Relaxed crystal structures

CrVO4 (C2), relaxed in r2SCAN+U:
{"group": "C2", "cell": {"a": 9.981, "b": 5.71, "c": 5.021, "beta": 111.23}, "sites": [["Cr", "2a", 0, 0.986, 0], ["Cr", "2b", 0, 0.2599, 0.5], ["V", "4c", 0.1903, 0.4939, 0.1377], ["O", "4c", 0.382, 0.5139, 0.2439], ["O", "4c", 0.1253, 0.4809, 0.784], ["O", "4c", 0.117, 0.245, 0.2552], ["O", "4c", 0.1264, 0.7405, 0.2258]]}

Co3V2O8 (C2/m), relaxed in r2SCAN+U:
{"group": "C2/m", "cell": {"a": 10, "b": 6.125, "c": 4.931, "beta": 88.43}, "sites": [["Co", "4e", 0.25, 0.25, 0], ["Co", "2c", 0, 0, 0.5], ["V", "4i", 0.334, 0, 0.4215], ["O", "4i", 0.1769, 0, 0.261], ["O", "4i", 0.3218, 0, 0.7696], ["O", "8j", 0.4062, 0.2325, 0.2968]]}

Co3V2O8 (C2/m), relaxed in r2SCAN+U:
{"group": "C2/m", "cell": {"a": 9.954, "b": 5.98, "c": 5.117, "beta": 110.58}, "sites": [["Co", "2a", 0, 0, 0], ["Co", "4h", 0, 0.2616, 0.5], ["V", "4i", 0.1867, 0.5, 0.1344], ["O", "4i", 0.379, 0.5, 0.2566], ["O", "4i", 0.1236, 0.5, 0.7779], ["O", "8j", 0.1218, 0.2665, 0.2411]]}

Co2V2O7 (C2/m), relaxed in r2SCAN+U:
{"group": "C2/m", "cell": {"a": 6.384, "b": 8.529, "c": 4.963, "beta": 102.07}, "sites": [["Co", "4g", 0, 0.3133, 0], ["V", "4i", 0.2464, 0, 0.401], ["O", "2c", 0, 0, 0.5], ["O", "4i", 0.4194, 0, 0.7252], ["O", "8j", 0.2336, 0.1684, 0.2136]]}

Co3V2O8 (R-3m), relaxed in PBE+U:
{"group": "R-3m", "cell": {"a": 6.042, "c": 14.089}, "sites": [["Co", "9d", 0.5, 0, 0.5], ["V", "6c", 0, 0, 0.3774], ["O", "6c", 0, 0, 0.2475], ["O", "18h", 0.8459, 0.1541, 0.419]]}
